Relaxed structures from a DFT study of Hf5Si3 (P63/mcm)

They can include metastable forms and reference structures, such as a clean host or a free molecule. Learned potentials proposed many of the starting structures, and made any amorphous part.

A crystal (Hf5Si3), relaxed in rev-vdW-DF2:
{"group": "P6_3/mcm", "cell": {"a": 7.863, "c": 5.479}, "sites": [["Hf", "4d", "1/3", "2/3", 0], ["Hf", "6g", 0, 0.2518, 0.25], ["Si", "6g", 0, 0.3906, 0.75]]}
